Relaxed surfaces of SNa2O4 (P6222)

Miller indices refer to the conventional cell with roughly a = 5.7 Å, c = 10.0 Å. A slab's termination, or an adsorbate's site, needn't be the most stable one. Unless it was free, the lattice is the bulk crystal's, which may come from another functional.

A (0001) slab (12 Na, 24 O and 6 S atoms), relaxed in r2SCAN+rVV10 with the first 18 atoms held:
42
Lattice="5.7519 0 0 -2.876 4.9813 0 0 0 32.1637" pbc="T T F"
O -0.259 2.157 12.208
O 3.135 2.825 12.208
O 1.997 0.854 13.683
O 0.878 4.128 13.683
S 2.876 0 14.514
Na 0 1.89 14.514
Na 2.876 3.091 14.514
O 3.754 0.854 15.344
O -0.878 4.128 15.344
O 0.259 2.157 16.819
O 2.617 2.825 16.819
Na 4.115 0.945 17.65
S 1.438 2.491 17.65
Na -1.239 4.036 17.65
O 1.738 1.303 18.481
O 1.138 3.678 18.481
O 4.014 1.303 19.956
O -1.138 3.678 19.956
O 2.636 2.185 7.493
O 0.24 2.796 7.493
S 1.438 2.491 8.304
Na 4.469 0.97 8.351
Na -1.593 4.011 8.351
O 1.101 1.302 9.15
O 1.775 3.679 9.15
O 3.945 1.319 10.54
O -1.069 3.663 10.54
Na 1.621 0.943 11.379
S -1.438 2.491 11.376
Na 1.255 4.038 11.379
Na 1.627 0.932 20.785
S -1.438 2.491 20.788
Na 1.249 4.049 20.785
O -0.239 2.224 21.624
O 3.115 2.758 21.624
O 1.678 0.303 23.014
O 1.198 4.679 23.014
Na -0.199 1.596 23.813
Na 3.074 3.385 23.813
S 2.876 0 23.859
O 3.211 1.191 24.67
O -0.335 3.791 24.67

A (10-12) slab (24 Na, 48 O and 12 S atoms), relaxed in r2SCAN+rVV10 with the first 34 atoms held:
84
Lattice="5.7519 0 0 0 13.7036 0 0 0 29.06" pbc="T T F"
S 4.314 10.425 12.25
Na 1.637 5.774 12.329
O 4.014 8.991 12.461
O 5.492 4.322 12.557
O 3.135 11.238 12.624
S 0 0.686 12.82
O 0.878 1.877 12.838
O 0.878 13.198 12.802
O 3.135 3.837 13.015
O 5.492 10.753 13.083
O 4.014 6.084 13.178
Na 1.637 9.301 13.311
S 4.314 4.65 13.39
O 4.873 0.635 14.01
Na 2.876 13.015 14.117
O 1.738 7.096 14.251
Na 1.239 3.526 14.451
Na 4.115 7.927 14.609
O 4.614 4.357 14.809
Na 0 12.142 14.943
O 1.997 10.818 15.05
Na 4.513 2.152 15.749
S 1.438 6.803 15.67
O 1.138 5.37 15.882
O 2.617 0.701 15.977
O 0.259 7.617 16.045
O 3.754 9.577 16.222
S 2.876 10.768 16.24
O 3.754 11.959 16.258
O 0.259 0.215 16.435
O 2.617 7.131 16.503
O 1.138 2.462 16.599
Na 4.513 5.68 16.731
S 1.438 1.028 16.81
Na 4.148 1.803 7.937
O 2.49 0.224 7.975
O 2.931 4.354 8.058
Na 0.886 5.79 8.704
O 0.636 1.554 8.864
O 0.507 12.843 8.934
S 1.427 0.3 9.004
Na 3.988 9.354 9.154
O 0.156 8.052 9.27
S 3.328 4.315 9.475
O 2.514 7.562 9.538
O 4.481 5.219 9.732
O 3.759 2.934 9.843
Na 4.206 12.966 9.998
S 1.371 8.341 10.092
O 1.734 9.766 10.065
O 2.109 0.257 10.337
O 2.146 4.677 10.317
Na 0.168 2.967 10.713
O 4.65 10.716 10.825
Na 4.441 7.089 11.113
Na 1.18 11.734 11.096
O 1.077 7.88 11.477
O 4.905 0.734 11.603
Na 2.923 1.911 11.726
Na 0.047 9.542 17.334
O 2.029 10.719 17.457
O 3.953 3.574 17.583
Na 1.565 4.365 17.947
Na 4.056 13.423 17.964
O 1.775 0.738 18.235
Na 3.044 8.486 18.347
O 5.022 6.776 18.743
O 4.985 11.196 18.723
O 4.61 1.688 18.995
S 4.247 3.113 18.968
Na 1.33 12.191 19.062
O 0.883 8.519 19.217
O 1.605 6.235 19.328
O 5.39 3.891 19.522
S 0.452 7.139 19.585
O 3.032 3.401 19.79
Na 1.112 2.099 19.906
S 4.303 11.153 20.056
O 3.383 12.314 20.126
O 3.512 9.9 20.196
Na 3.762 5.664 20.356
O 0.055 7.099 21.002
Na 1.272 9.651 21.123
O 5.366 11.229 21.085

A (0001) slab (18 Na, 36 O and 9 S atoms), relaxed in r2SCAN+rVV10 with the first 25 atoms held:
63
Lattice="5.7519 0 0 -2.876 4.9813 0 0 0 41.573" pbc="T T F"
O 3.754 0.854 15.344
O -0.878 4.128 15.344
O 0.259 2.157 16.819
O 2.617 2.825 16.819
Na 4.115 0.945 17.65
S 1.438 2.491 17.65
Na -1.239 4.036 17.65
O 1.738 1.303 18.481
O 1.138 3.678 18.481
O 4.014 1.303 19.956
O -1.138 3.678 19.956
Na 1.637 0.945 20.786
S -1.438 2.491 20.786
Na 1.239 4.036 20.786
O -0.259 2.157 21.617
O 3.135 2.825 21.617
O 1.997 0.854 23.092
O 0.878 4.128 23.092
S 2.876 0 23.923
Na 0 1.89 23.923
Na 2.876 3.091 23.923
O 3.754 0.854 24.754
O -0.878 4.128 24.754
O 0.259 2.157 26.229
O 2.617 2.825 26.229
O 2.618 2.125 7.568
O 0.258 2.857 7.568
Na 4.449 0.973 8.438
S 1.438 2.491 8.378
Na -1.573 4.008 8.438
O 1.036 1.312 9.216
O 1.84 3.669 9.216
O 3.685 1.442 10.591
O -0.809 3.539 10.591
Na 1.529 0.81 11.418
S -1.438 2.491 11.437
Na 1.347 4.172 11.418
O -0.408 1.831 12.272
O 3.284 3.15 12.272
O 2.029 0.886 13.673
O 0.847 4.096 13.673
S 2.876 0 14.509
Na 0.003 1.878 14.529
Na 2.873 3.104 14.529
Na 4.124 0.936 27.044
Na -1.248 4.045 27.044
S 1.438 2.491 27.064
O 1.781 1.314 27.9
O 1.095 3.667 27.9
O 4.37 1.269 29.301
O -1.494 3.712 29.301
S -1.438 2.491 30.136
Na 1.466 0.92 30.155
Na 1.41 4.062 30.155
O -0.215 2.511 30.982
O 3.091 2.47 30.982
O 1.654 0.241 32.357
O 1.222 4.74 32.357
Na -0.192 1.615 33.135
Na 3.068 3.367 33.135
S 2.876 0 33.195
O 3.149 1.205 34.005
O -0.273 3.777 34.005
